Relaxed surfaces of Mn2B (Fddd)

Miller indices refer to the conventional cell with roughly a = 4.1 Å, b = 7.1 Å, c = 14.3 Å. A slab's termination, or an adsorbate's site, needn't be the most stable one. Unless it was free, the lattice is the bulk crystal's, which may come from another functional.

A (013) slab (16 B and 32 Mn atoms, net moment 5.7 μB), relaxed in RPBE:
48
Lattice="4.1652 0 0 0 13.0708 0 0 0 21.2945" pbc="T T F"
B 3.71 6.277 7.235
B 0.455 12.812 7.235
Mn 2.614 2.871 7.327
Mn 1.551 9.407 7.327
Mn 2.562 0.175 7.616
Mn 1.603 6.71 7.616
B 2.699 4.937 7.704
B 1.467 11.472 7.704
Mn 0.589 4.501 7.753
Mn 3.576 11.037 7.753
Mn 0.496 1.774 7.932
Mn 3.67 8.309 7.932
B 1.499 3.152 9.244
B 2.666 9.687 9.244
Mn 3.612 6.219 9.352
Mn 0.553 12.755 9.352
Mn 2.62 1.344 9.606
Mn 1.545 7.88 9.606
Mn 3.6 3.606 9.651
Mn 0.566 10.142 9.651
Mn 1.579 5.244 9.942
Mn 2.586 11.779 9.942
B 0.53 1.736 10.122
B 3.635 8.272 10.122
B 3.653 0.185 11.163
B 0.512 6.721 11.163
Mn 1.576 3.222 11.362
Mn 2.589 9.757 11.362
Mn 1.567 0.582 11.692
Mn 3.577 4.85 11.659
Mn 2.598 7.118 11.692
Mn 0.589 11.386 11.659
Mn 3.643 2.239 11.939
Mn 0.523 8.774 11.939
B 1.474 5.309 12.066
B 2.691 11.845 12.066
Mn 3.67 0.209 13.354
Mn 0.496 6.745 13.354
B 2.717 3.531 13.535
B 1.448 10.067 13.535
Mn 1.611 1.781 13.643
Mn 0.614 4.04 13.614
Mn 2.554 8.316 13.643
Mn 3.552 10.576 13.614
Mn 2.62 5.629 13.967
Mn 1.546 12.164 13.967
B 3.708 2.209 14.057
B 0.457 8.744 14.057

A (013) slab with N added as an adsorbate (32 B, 64 Mn and 1 N atoms, net moment 9.8 μB), relaxed in RPBE with the first 48 atoms held:
97
Lattice="8.3304 0 0 0 13.0708 0 0 0 21.2945" pbc="T T F"
B 3.71 6.277 5.985
B 7.875 6.277 5.985
B 0.455 12.812 5.985
B 4.62 12.812 5.985
Mn 2.614 2.871 6.077
Mn 6.779 2.871 6.077
Mn 1.551 9.407 6.077
Mn 5.716 9.407 6.077
Mn 2.562 0.175 6.366
Mn 6.727 0.175 6.366
Mn 1.603 6.71 6.366
Mn 5.768 6.71 6.366
Mn 0.589 4.501 6.503
Mn 4.754 4.501 6.503
B 2.699 4.937 6.454
B 6.864 4.937 6.454
Mn 3.576 11.037 6.503
Mn 7.742 11.037 6.503
B 1.467 11.472 6.454
B 5.632 11.472 6.454
Mn 0.496 1.774 6.682
Mn 4.661 1.774 6.682
Mn 3.67 8.309 6.682
Mn 7.835 8.309 6.682
B 1.499 3.152 7.994
B 5.664 3.152 7.994
B 2.666 9.687 7.994
B 6.831 9.687 7.994
Mn 3.612 6.219 8.102
Mn 7.777 6.219 8.102
Mn 0.553 12.755 8.102
Mn 4.718 12.755 8.102
Mn 2.62 1.344 8.356
Mn 6.785 1.344 8.356
Mn 3.6 3.606 8.401
Mn 7.765 3.606 8.401
Mn 1.545 7.88 8.356
Mn 5.711 7.88 8.356
Mn 0.566 10.142 8.401
Mn 4.731 10.142 8.401
Mn 1.579 5.244 8.692
Mn 5.745 5.244 8.692
Mn 2.586 11.779 8.692
Mn 6.751 11.779 8.692
B 0.53 1.736 8.872
B 4.696 1.736 8.872
B 3.635 8.272 8.872
B 7.8 8.272 8.872
B 3.648 0.184 9.914
B 7.813 0.182 9.914
B 0.516 6.726 9.905
B 4.689 6.709 9.935
Mn 1.579 3.214 10.117
Mn 5.724 3.217 10.098
Mn 2.591 9.762 10.111
Mn 6.75 9.758 10.11
Mn 1.558 0.575 10.437
Mn 5.724 0.582 10.434
Mn 7.727 4.822 10.378
Mn 3.593 4.862 10.437
Mn 2.608 7.109 10.446
Mn 0.581 11.392 10.407
Mn 4.752 11.386 10.403
Mn 6.765 7.099 10.451
Mn 3.649 2.238 10.689
Mn 7.791 2.229 10.665
Mn 0.521 8.797 10.671
Mn 4.688 8.754 10.697
B 1.49 5.295 10.784
B 2.691 11.843 10.815
B 6.849 11.847 10.817
B 5.68 5.296 10.889
Mn 3.658 0.214 12.106
Mn 7.822 0.222 12.101
B 6.842 3.569 12.097
Mn 0.522 6.759 12.059
B 2.681 3.551 12.194
Mn 4.654 6.735 12.159
B 1.446 10.081 12.254
B 5.608 10.089 12.272
Mn 3.55 10.567 12.339
Mn 1.567 1.791 12.41
Mn 5.76 1.803 12.379
Mn 0.569 4.048 12.353
Mn 4.735 4.057 12.424
Mn 2.576 8.325 12.4
Mn 6.719 8.33 12.386
Mn 7.716 10.583 12.366
Mn 1.543 12.166 12.725
Mn 5.703 12.182 12.722
B 3.671 2.224 12.796
B 7.836 2.253 12.762
B 0.456 8.749 12.776
B 4.641 8.772 12.818
Mn 2.494 5.599 12.857
Mn 6.889 5.593 12.857
N 0.501 5.494 13.445

A (011) slab (16 B and 32 Mn atoms), relaxed in r2SCAN:
48
Lattice="4.1515 0 0 0 8.1394 0 0 0 26.2345" pbc="T T F"
Mn 0.552 0.938 6.99
Mn 1.523 5.008 6.99
B 1.519 2.81 7.561
Mn 3.608 3.45 7.576
B 0.557 6.88 7.561
Mn 2.619 7.519 7.576
Mn 2.644 1.498 8.781
Mn 3.583 5.568 8.781
B 0.57 2.051 8.957
B 1.505 6.121 8.957
Mn 1.548 3.95 9.338
Mn 0.528 8.02 9.338
Mn 3.636 3.407 10.385
Mn 2.591 7.476 10.385
B 3.604 1.223 10.736
B 2.623 5.292 10.736
Mn 1.543 1.81 10.946
Mn 0.533 5.88 10.946
Mn 1.543 3.926 12.026
Mn 0.533 7.995 12.026
B 2.623 0.44 12.255
B 3.605 4.51 12.255
Mn 3.625 2.33 12.588
Mn 2.602 6.4 12.588
Mn 1.55 1.769 13.647
Mn 0.526 5.839 13.647
B 0.547 3.659 13.98
B 1.529 7.728 13.98
Mn 3.619 0.173 14.208
Mn 2.609 4.243 14.208
Mn 3.618 2.289 15.289
Mn 2.609 6.358 15.289
B 1.528 2.877 15.499
B 0.548 6.946 15.499
Mn 1.561 0.692 15.849
Mn 0.515 4.762 15.849
Mn 3.624 0.149 16.897
Mn 2.603 4.219 16.897
B 2.646 2.048 17.278
B 3.581 6.118 17.278
Mn 0.569 2.6 17.454
Mn 1.507 6.67 17.454
Mn 1.532 0.649 18.658
B 3.595 1.289 18.673
Mn 0.543 4.719 18.658
B 2.633 5.359 18.673
Mn 2.628 3.161 19.245
Mn 3.599 7.231 19.245

A (013) slab (24 B and 48 Mn atoms), relaxed in r2SCAN:
72
Lattice="4.1515 0 0 0 13.1171 0 0 0 25.3764" pbc="T T F"
Mn 2.602 2.948 7.228
Mn 1.549 9.507 7.228
B 3.714 6.198 7.264
B 0.438 12.756 7.264
Mn 2.538 0.201 7.413
Mn 1.614 6.759 7.413
Mn 0.609 4.536 7.788
Mn 3.543 11.094 7.788
Mn 0.493 1.77 7.901
B 2.699 4.956 7.88
Mn 3.659 8.329 7.901
B 1.452 11.515 7.88
B 1.461 3.2 9.226
B 2.69 9.758 9.226
Mn 3.628 6.293 9.38
Mn 0.524 12.852 9.38
Mn 2.611 1.402 9.615
Mn 1.541 7.961 9.615
Mn 3.582 3.646 9.673
Mn 0.57 10.205 9.673
Mn 1.575 5.291 9.957
Mn 2.576 11.849 9.957
B 0.525 1.823 10.118
B 3.626 8.382 10.118
B 3.593 0.222 11.21
B 0.558 6.78 11.21
Mn 1.534 3.294 11.376
Mn 2.618 9.853 11.376
Mn 1.549 0.627 11.703
Mn 3.611 4.947 11.659
Mn 2.603 7.186 11.703
Mn 0.54 11.505 11.659
Mn 3.62 2.286 11.997
Mn 0.531 8.845 11.997
B 1.529 5.348 12.141
B 2.623 11.907 12.141
B 2.623 3.754 13.236
B 1.529 10.313 13.236
Mn 3.62 0.258 13.38
Mn 0.531 6.817 13.38
Mn 1.549 1.917 13.673
Mn 0.54 4.156 13.717
Mn 2.603 8.476 13.673
Mn 3.611 10.715 13.717
Mn 2.618 5.809 14.001
Mn 1.533 12.367 14.001
B 3.594 2.322 14.167
B 0.558 8.881 14.167
B 0.525 0.722 15.259
B 3.627 7.281 15.259
Mn 2.576 3.812 15.419
Mn 1.576 10.37 15.419
Mn 0.57 5.457 15.703
Mn 3.581 12.016 15.703
Mn 2.611 1.142 15.762
Mn 1.541 7.701 15.762
Mn 0.524 2.81 15.997
Mn 3.627 9.368 15.997
B 2.69 5.904 16.151
B 1.461 12.462 16.151
Mn 0.492 0.773 17.475
B 1.452 4.146 17.499
Mn 3.659 7.332 17.475
B 2.699 10.704 17.499
Mn 3.542 4.567 17.587
Mn 0.609 11.125 17.587
Mn 2.537 2.343 17.964
Mn 1.614 8.901 17.964
B 0.437 2.904 18.113
Mn 1.549 6.154 18.148
B 3.715 9.463 18.113
Mn 2.602 12.713 18.148

A (101) slab (24 B and 48 Mn atoms), relaxed in r2SCAN:
72
Lattice="7.2735 0 0 0 7.5718 0 0 0 25.2568" pbc="T T F"
Mn 2.647 0.724 7.146
Mn 4.626 4.509 7.148
B 6.543 0.207 7.256
B 0.732 3.993 7.256
Mn 5.116 1.836 7.54
Mn 2.158 5.622 7.539
Mn 0.326 1.954 7.676
Mn 6.948 5.741 7.676
Mn 2.649 3.101 7.891
Mn 4.624 6.887 7.891
B 6.479 3.654 8.005
B 0.795 7.439 8.006
B 4.471 3.337 9.139
B 2.801 7.123 9.138
Mn 6.331 0.183 9.363
Mn 0.943 3.969 9.362
Mn 1.504 1.289 9.626
Mn 3.951 1.325 9.64
Mn 3.322 5.111 9.64
Mn 5.77 5.075 9.626
Mn 6.355 2.49 9.931
Mn 0.918 6.276 9.931
B 2.754 3.072 10.127
B 4.519 6.858 10.127
B 0.898 2.789 11.151
B 6.376 6.575 11.151
Mn 4.553 3.399 11.317
Mn 2.72 7.184 11.317
Mn 0.323 0.76 11.638
Mn 5.136 0.756 11.628
Mn 2.137 4.542 11.628
Mn 6.95 4.546 11.638
Mn 2.729 1.881 11.948
Mn 4.544 5.667 11.948
B 6.377 2.501 12.118
B 0.897 6.287 12.118
B 4.533 2.225 13.139
B 2.74 6.011 13.139
Mn 0.908 2.846 13.309
Mn 6.366 6.632 13.309
Mn 1.5 0.185 13.628
Mn 3.96 0.181 13.619
Mn 3.314 3.967 13.619
Mn 5.774 3.971 13.628
Mn 6.357 1.328 13.94
Mn 0.916 5.114 13.939
B 2.739 1.937 14.106
B 4.535 5.723 14.106
B 0.882 1.654 15.13
B 6.391 5.44 15.13
Mn 4.555 2.237 15.326
Mn 2.718 6.022 15.326
Mn 2.133 3.438 15.631
Mn 6.959 3.402 15.617
Mn 0.314 7.188 15.617
Mn 5.14 7.223 15.63
Mn 2.694 0.758 15.894
Mn 4.579 4.544 15.894
B 6.438 1.389 16.119
B 0.834 5.175 16.118
B 4.432 1.073 17.251
B 2.843 4.859 17.252
Mn 0.988 1.626 17.366
Mn 6.286 5.412 17.366
Mn 3.311 2.772 17.581
Mn 3.962 6.558 17.581
Mn 5.794 2.891 17.717
Mn 1.479 6.677 17.717
B 2.906 0.733 18
B 4.369 4.519 18.001
Mn 6.284 0.217 18.111
Mn 0.989 4.003 18.109

A (133) slab (24 B and 48 Mn atoms, net moment 2.9 μB), relaxed in r2SCAN:
72
Lattice="7.2114 0 0 1.8341 7.9301 0 0 0 25.3116" pbc="T T F"
Mn 0.889 2.448 6.993
B 6.219 5.651 7.492
Mn 2.765 6.118 7.531
Mn 3.227 3.529 7.588
Mn 5.73 3.545 7.555
B 6.3 1.49 7.944
Mn 7.517 7.307 7.948
B 2.631 1.425 8.032
Mn 8.018 4.722 8.069
B 4.674 5.267 8.144
Mn 5.11 7.366 8.053
Mn 0.846 0.445 8.515
Mn 4.484 1.631 8.899
B 2.528 4.767 9.399
Mn 2.021 2.723 9.598
Mn 6.852 2.758 9.553
Mn 6.295 5.404 9.622
B 2.657 0.642 9.745
B 6.236 0.679 9.693
Mn 4.448 3.852 9.968
Mn 3.871 6.408 9.979
Mn 8.658 6.512 9.996
B 8.086 4.424 10.278
Mn 6.284 7.591 10.439
Mn 0.811 0.804 10.94
B 6.209 3.981 11.246
Mn 3.233 1.91 11.437
Mn 5.619 1.894 11.444
Mn 2.655 4.578 11.506
B 4.455 7.766 11.612
B 8.058 7.726 11.7
Mn 0.826 2.982 11.929
Mn 5.044 5.691 11.941
Mn 7.443 5.65 11.97
B 4.463 3.592 12.151
Mn 2.652 6.758 12.411
Mn 6.229 7.913 12.89
B 2.587 3.149 13.178
Mn 6.826 1.084 13.338
Mn 2.013 1.05 13.362
Mn 6.225 3.761 13.387
B 8.037 6.944 13.593
B 4.425 6.9 13.68
Mn 4.403 2.165 13.815
Mn 1.428 4.845 13.876
Mn 3.821 4.83 13.87
B 0.835 2.751 14.084
Mn 6.228 5.93 14.354
Mn 2.597 7.069 14.862
B 6.192 2.318 15.036
Mn 5.601 0.232 15.289
Mn 3.19 0.297 15.323
Mn 2.61 2.877 15.371
B 4.394 6.103 15.559
Mn 0.757 1.313 15.7
Mn 5.014 4.02 15.713
B 8.025 6.07 15.651
Mn 7.402 3.983 15.773
B 4.528 1.964 15.939
Mn 2.578 5.116 16.419
Mn 6.16 6.307 16.75
B 2.372 1.466 17.185
Mn 6.235 2.053 17.226
Mn 3.75 7.321 17.232
B 4.433 5.306 17.32
B 7.926 5.287 17.361
Mn 8.535 7.376 17.406
Mn 1.3 3.205 17.74
Mn 3.815 3.194 17.732
Mn 4.29 0.582 17.765
B 0.803 1.1 17.808
Mn 6.151 4.308 18.306

A (131) slab (20 B and 40 Mn atoms, net moment 7.7 μB), relaxed in r2SCAN with the first 20 atoms held:
60
Lattice="7.2114 0 0 -1.7925 7.3566 0 0 0 24.1248" pbc="T T F"
B 4.429 6.095 10.25
B 2.616 2.342 10.768
B 6.222 2.333 10.767
B 2.616 5.937 11.285
Mn -0.99 6.57 11.376
Mn 3.213 0.389 11.533
Mn 5.603 0.385 11.556
Mn 0.803 1.56 11.713
Mn 4.408 2.818 11.894
Mn -0.392 3.992 12.051
Mn 1.998 3.989 12.074
Mn 4.408 5.164 12.231
B 0.803 5.797 12.322
B 2.595 2.035 12.839
B 6.201 2.044 12.84
B -1.011 5.639 13.357
Mn 2.595 6.272 13.448
Mn 1.977 0.087 13.628
Mn 6.798 0.091 13.605
Mn 4.388 1.262 13.785
Mn -0.852 7.031 7.083
Mn 5.699 0.931 7.291
B 2.521 6.593 7.283
Mn 3.247 1.058 7.353
Mn 0.832 2.275 7.405
Mn 4.454 3.373 7.621
Mn -0.384 4.586 7.861
Mn 2.078 4.608 7.902
Mn 4.387 5.836 8.025
B 0.994 6.391 8.111
B 6.196 2.627 8.721
B 2.594 2.618 8.762
B -1.055 6.216 9.273
Mn 2.666 6.901 9.368
Mn 2.031 0.62 9.475
Mn 6.842 0.7 9.457
Mn 4.436 1.851 9.627
Mn 0.819 3.121 9.792
Mn 3.226 4.284 9.99
Mn 5.623 4.289 10.029
Mn 0.821 5.462 10.136
Mn 0.774 2.517 13.986
Mn 3.19 3.732 14.133
Mn 5.59 3.685 14.131
Mn 0.753 4.861 14.247
B 4.452 5.515 14.334
B 2.606 1.757 14.859
B 6.202 1.758 14.882
B 2.458 5.356 15.579
Mn -0.976 5.937 15.591
Mn 1.325 7.146 15.728
Mn 3.779 7.097 15.757
Mn 0.758 1.004 15.977
Mn 4.377 2.164 16.098
Mn 1.952 3.381 16.232
Mn 4.313 4.603 16.187
Mn -0.475 3.473 16.277
B 0.899 5.176 16.331
B 2.586 1.448 16.705
B 6.168 1.566 16.721

A (100) slab (20 B and 40 Mn atoms), relaxed in r2SCAN:
60
Lattice="7.2735 0 0 -3.6368 7.2818 0 0 0 23.6209" pbc="T T F"
Mn 0.972 4.205 7.043
Mn 0.846 6.718 7.043
Mn -1.509 5.342 7.064
Mn 3.327 5.581 7.063
B 4.433 3.698 7.262
B -2.614 7.225 7.262
B 2.566 0.021 8.028
B 2.89 3.62 8.027
Mn 6.426 0.605 8.114
Mn 1.46 1.828 8.134
Mn 3.995 1.813 8.133
Mn -0.971 3.036 8.114
Mn 2.143 5.415 9.208
Mn -0.325 5.507 9.209
B 0.791 3.656 9.272
Mn 4.579 4.306 9.278
Mn -2.761 6.617 9.278
B 1.027 7.267 9.272
Mn 2.741 0.614 10.189
Mn 2.714 3.027 10.188
B -0.873 3.653 10.246
B 2.69 7.27 10.245
Mn 0.318 1.813 10.255
Mn 5.137 1.829 10.254
B 4.513 3.648 11.325
Mn 0.912 4.292 11.308
Mn -1.499 5.453 11.324
Mn 3.317 5.47 11.324
Mn 0.906 6.631 11.308
B -2.694 7.275 11.326
B 2.694 0.007 12.295
Mn 6.367 0.651 12.313
Mn 1.499 1.829 12.297
Mn 3.957 1.812 12.297
Mn -0.913 2.99 12.313
B 2.761 3.634 12.295
B 4.583 0.012 13.375
B 0.872 3.629 13.375
Mn 4.559 4.255 13.432
Mn -0.318 5.469 13.367
Mn 2.136 5.453 13.366
Mn -2.741 6.668 13.432
B 6.246 0.015 14.348
Mn 2.761 0.666 14.343
Mn 2.694 2.976 14.343
B -0.792 3.626 14.349
Mn 0.325 1.775 14.412
Mn 5.13 1.867 14.412
Mn 0.971 4.246 15.507
Mn -1.46 5.453 15.487
Mn 3.279 5.469 15.487
Mn 0.848 6.677 15.506
B 4.384 3.662 15.593
B -2.565 7.261 15.594
B 2.615 0.057 16.359
B 2.841 3.584 16.359
Mn 6.427 0.564 16.578
Mn 3.946 1.701 16.557
Mn 1.509 1.94 16.558
Mn -0.972 3.077 16.578

A (012) slab (16 B and 32 Mn atoms), relaxed in r2SCAN:
48
Lattice="4.1515 0 0 -2.0758 10.2922 0 0 0 24.5657" pbc="T T F"
B 1.626 9.555 7.249
Mn 3.611 1.528 7.396
Mn -0.494 10.171 7.421
Mn 0.538 6.362 7.927
Mn -1.478 8.019 8.112
B 0.612 8.453 8.086
B 2.638 3.13 8.557
Mn 0.538 3.726 8.716
Mn 2.587 5.342 8.793
Mn 1.498 1.509 9.26
Mn 1.545 10.085 9.309
B 3.58 1.983 9.622
B -0.598 7.008 9.798
Mn 1.514 7.545 10.131
Mn -0.506 9.21 10.1
Mn 2.595 3.642 10.613
Mn 0.525 5.345 10.559
B 2.607 5.826 10.938
B 0.547 0.607 11.047
Mn 2.598 1.111 11.419
Mn 0.504 2.8 11.416
Mn 1.52 9.202 11.841
Mn -0.556 7.519 11.883
B -0.567 9.693 12.221
B 1.509 4.472 12.344
Mn -0.555 4.963 12.725
Mn 1.52 6.646 12.682
Mn 0.504 1.073 13.149
Mn 2.598 2.762 13.147
B 0.547 3.266 13.519
B 0.531 8.339 13.628
Mn 2.595 0.23 13.953
Mn -1.551 8.82 14.007
Mn -0.562 6.62 14.435
Mn 1.57 4.955 14.465
B 1.478 7.157 14.768
B 3.58 1.89 14.944
Mn 1.498 2.364 15.305
Mn -0.531 4.08 15.257
Mn 0.511 8.823 15.773
Mn 0.538 0.147 15.85
B 2.638 0.743 16.008
B 2.687 5.712 16.479
Mn 0.598 6.146 16.453
Mn -1.537 7.803 16.639
Mn 1.582 3.994 17.145
Mn 3.611 2.345 17.17
B -0.45 4.61 17.316

A (001) slab (8 B and 16 Mn atoms, net moment 6.2 μB), relaxed in r2SCAN with the first 9 atoms held:
24
Lattice="4.1515 0 0 -2.0758 3.6368 0 0 0 27.6584" pbc="T T F"
Mn 0.519 0.909 11.966
B 2.595 0.909 12.597
B -0.519 2.728 12.606
Mn 1.557 2.728 13.237
Mn 1.557 0.317 14.422
Mn -0.519 1.501 14.422
Mn 1.557 2.728 15.607
B 0.519 0.909 16.247
B -0.519 2.728 16.238
Mn 3.621 0.282 7.072
Mn 1.521 1.49 7.135
Mn -0.544 2.701 8.261
B 2.656 0.83 8.96
B 1.528 2.809 8.952
Mn 0.535 0.905 9.614
Mn 2.596 2.125 10.736
Mn 0.526 3.311 10.824
Mn 2.608 0.923 16.906
Mn -1.545 3.32 18.02
Mn 0.529 2.133 18.135
Mn 2.536 0.945 19.279
B 0.456 0.768 19.84
B 1.651 2.861 19.848
Mn -0.438 2.685 20.647

A (111) slab (12 B and 24 Mn atoms), relaxed in r2SCAN:
36
Lattice="4.1875 0 0 -1.029 7.5016 0 0 0 24.4743" pbc="T T F"
Mn 4.109 0.077 7.072
Mn -0.047 2.601 7.553
Mn 3.076 5.057 7.637
B 2.027 3.157 7.944
Mn 2.06 1.078 8.416
B 0.093 6.624 8.692
B 1.893 6.577 8.685
Mn 0.956 4.713 8.897
B 1.027 2.651 9.563
Mn -0.067 0.712 9.722
Mn 3.133 3.284 9.76
Mn 3.088 5.601 10.362
Mn 0.995 6.842 10.654
Mn 2.04 1.634 11.185
Mn 1.011 4.14 11.208
B -0.039 2.23 11.361
Mn 4.131 0.199 12.078
B 0.012 5.764 12.234
B 1.974 5.774 12.24
Mn 3.071 3.837 12.396
B 3.055 1.805 13.113
Mn 0.975 2.402 13.289
Mn 0.976 7.397 13.266
Mn 0.991 4.695 13.82
Mn 3.086 5.936 14.112
Mn 4.069 0.752 14.715
Mn 3.083 3.324 14.752
B 1.988 1.385 14.911
Mn 1.03 6.824 15.577
B 1.893 4.913 15.783
B 0.093 4.96 15.79
Mn 0.955 2.958 16.059
B 0.988 0.878 16.531
Mn 3.098 6.48 16.836
Mn 3.061 1.434 16.921
Mn 3.094 3.959 17.403

A (112) slab (28 B and 56 Mn atoms), relaxed in r2SCAN:
84
Lattice="4.1875 0 0 0.0716 16.251 0 0 0 24.5373" pbc="T T F"
Mn 1.062 8.649 6.926
Mn 4.188 1.938 7.042
Mn 0.992 5.82 6.984
Mn 2.085 12.763 7.094
B 2.077 2.406 7.538
B 1.993 10.551 7.52
Mn 4.139 11.197 7.531
Mn 3.088 4.346 7.621
B 2.966 14.64 7.556
B 1.253 14.668 7.556
Mn 2.08 0.325 7.712
Mn 3.101 7.049 7.656
Mn 3.153 9.211 8.7
Mn 4.198 13.403 8.687
Mn 4.209 15.967 8.703
Mn 0.992 3.799 8.778
B 1.044 9.791 8.943
B 1.984 5.679 9.036
B 1.052 1.653 9.051
B 4.206 5.688 9.052
Mn 3.141 2.245 9.322
Mn 1.022 7.601 9.277
Mn 2.095 11.706 9.28
Mn 2.108 14.436 9.456
Mn 2.059 0.293 10.396
Mn 3.097 4.35 10.358
Mn 3.088 7.066 10.398
Mn 4.169 11.176 10.358
B 4.172 0.875 10.599
B 4.183 8.961 10.62
B 0.978 13.062 10.65
B 3.203 13.074 10.657
Mn 1.022 2.774 10.925
Mn 2.092 9.546 10.863
Mn 1.005 5.492 10.958
Mn 4.206 14.984 10.955
Mn 3.085 2.215 11.994
Mn 1.014 7.616 11.974
Mn 2.077 11.685 11.955
Mn 2.07 14.394 12.062
B 3.127 8.212 12.216
B 3.047 0.04 12.321
B 2.09 4.128 12.272
B 4.084 4.123 12.266
Mn 3.088 6.036 12.543
Mn 4.175 10.109 12.475
Mn 0.972 0.636 12.563
Mn 4.168 12.817 12.582
Mn 0.981 2.759 13.58
Mn 0.964 5.477 13.613
Mn 2.04 9.518 13.582
Mn 4.153 14.956 13.674
B 2.002 7.376 13.939
B 1.08 11.44 13.887
B 3.042 11.428 13.88
B 2.062 15.542 13.917
Mn 3.086 1.186 14.14
Mn 4.115 7.958 14.141
Mn 3.077 3.902 14.179
Mn 2.076 13.326 14.179
Mn 4.138 10.067 15.082
Mn 3.033 6.006 15.216
Mn 0.964 0.651 15.26
Mn 4.15 12.796 15.257
B 1.967 2.563 15.486
B 4.19 2.573 15.502
B 0.935 6.599 15.486
B 1.014 14.712 15.594
Mn 0.994 4.452 15.759
Mn 2.037 8.536 15.835
Mn 2.047 11.1 15.85
Mn 3.092 15.291 15.837
Mn 4.094 7.927 16.826
Mn 3.073 1.203 16.881
Mn 3.085 3.906 16.916
B 4.097 5.845 16.999
B 0.804 9.835 16.981
B 3.279 9.862 16.981
Mn 2.106 13.306 17.006
B 0.065 13.952 17.016
Mn 4.161 11.74 17.442
Mn 1.986 6.314 17.495
Mn 0.994 2.433 17.554
Mn 0.995 15.853 17.612

A (113) slab (16 B and 32 Mn atoms, net moment 0.7 μB), relaxed in r2SCAN with the first 18 atoms held:
48
Lattice="4.1875 0 0 1.1006 9.0705 0 0 0 25.516" pbc="T T F"
Mn 1.011 4.206 10.792
B 4.17 7.69 11.134
Mn 3.069 0.797 11.263
Mn 2.076 8.204 11.516
B 2.04 2.625 11.863
B 4.134 2.617 11.858
Mn 1.011 6.109 12.205
Mn 3.105 4.445 12.458
B 3.105 6.622 12.587
Mn 0.975 1.036 12.929
Mn 4.17 8.443 13.182
Mn 0.975 3.72 13.434
Mn 3.069 2.056 13.687
B 2.04 5.54 14.029
Mn 2.04 7.718 14.158
Mn 4.134 6.054 14.41
B 2.004 0.468 14.752
B 4.098 0.475 14.758
Mn 1.019 5.287 6.983
Mn 3.107 3.734 7.263
Mn 1.045 8.031 7.484
Mn 3.129 6.364 7.87
Mn 1.001 2.909 8.327
B 0.942 0.696 8.403
Mn 3.066 1.303 8.489
B 1.996 4.741 8.964
B 4.217 4.747 8.971
Mn 3.161 8.259 9.304
Mn 1.035 6.573 9.564
B 1.074 8.778 9.642
Mn 3.099 3.22 10.05
Mn 1.001 1.528 10.304
Mn 3.096 5.864 10.542
Mn 3.096 3.95 15.153
Mn 0.952 2.298 15.359
B 1.048 4.546 15.383
Mn 4.128 7.944 15.722
Mn 2.031 6.294 16.163
Mn 3.017 1.553 16.364
Mn 2.031 8.862 16.71
Mn 4.093 5.48 17.029
Mn 1.905 3.813 17.219
B 3.97 3.401 17.312
B 3.271 7.388 17.544
B 4.99 7.374 17.544
Mn 0.895 1.771 18.179
B 2.958 2.407 18.287
Mn 3.003 0.11 18.405

A (115) slab (20 B and 40 Mn atoms, net moment 0.8 μB), relaxed in r2SCAN with the first 24 atoms held:
60
Lattice="4.1875 0 0 -0.9573 11.5876 0 0 0 25.1446" pbc="T T F"
Mn 2.076 7.964 10.443
Mn 2.004 0.251 10.47
Mn -0.09 1.926 10.641
Mn -0.018 9.638 10.614
Mn 2.04 5.344 11.036
B 2.076 10.04 11.112
Mn -0.054 7.018 11.207
B 0.975 3.54 11.671
B 3.069 3.545 11.679
Mn 4.098 0.067 12.143
B 1.011 8.632 12.238
Mn 2.004 1.741 12.314
Mn -0.054 5.159 12.709
Mn 3.105 9.034 12.736
Mn 2.04 6.833 12.88
Mn 1.011 10.709 12.907
Mn -0.09 2.539 13.302
B -0.054 7.236 13.378
Mn 2.004 4.214 13.473
B 0.939 0.741 13.944
B 3.033 0.735 13.937
Mn 1.011 8.849 14.409
B 3.069 5.828 14.504
Mn 3.105 10.524 14.579
B 0.82 9.138 7.282
B 3.323 9.155 7.292
Mn -0.018 5.844 7.463
Mn 2.075 7.413 7.693
B 2.102 2.548 7.822
Mn -0.02 3.122 8.036
Mn 0.017 10.868 8.216
Mn 2.071 4.711 8.335
Mn 3.143 0.932 8.484
B 1.078 1.35 8.55
Mn 2.081 9.841 8.84
Mn -0.018 8.157 8.86
B 1.068 6.344 9.399
B 3.05 6.337 9.398
Mn 2.035 2.876 9.889
B 3.08 11.351 10.046
Mn -0.047 4.584 10.064
Mn 1.979 2.363 15.006
Mn 0.973 6.235 14.994
Mn -0.058 4.007 15.179
Mn 3.077 7.931 15.17
B 2.074 4.512 15.561
Mn 1.004 11.281 15.552
Mn 4.056 1.388 15.733
B -0.123 9.532 16.222
B 2.118 9.533 16.221
Mn 3.086 6.03 16.697
Mn 0.974 7.715 16.858
B 0.806 2.921 17.068
Mn 2.924 3.332 17.127
Mn 3.068 11.15 17.313
Mn 0.955 5.004 17.531
Mn 1.918 1.155 17.595
B 3.986 1.734 17.808
Mn 3.075 8.495 18.015
Mn 0.977 10.076 18.13
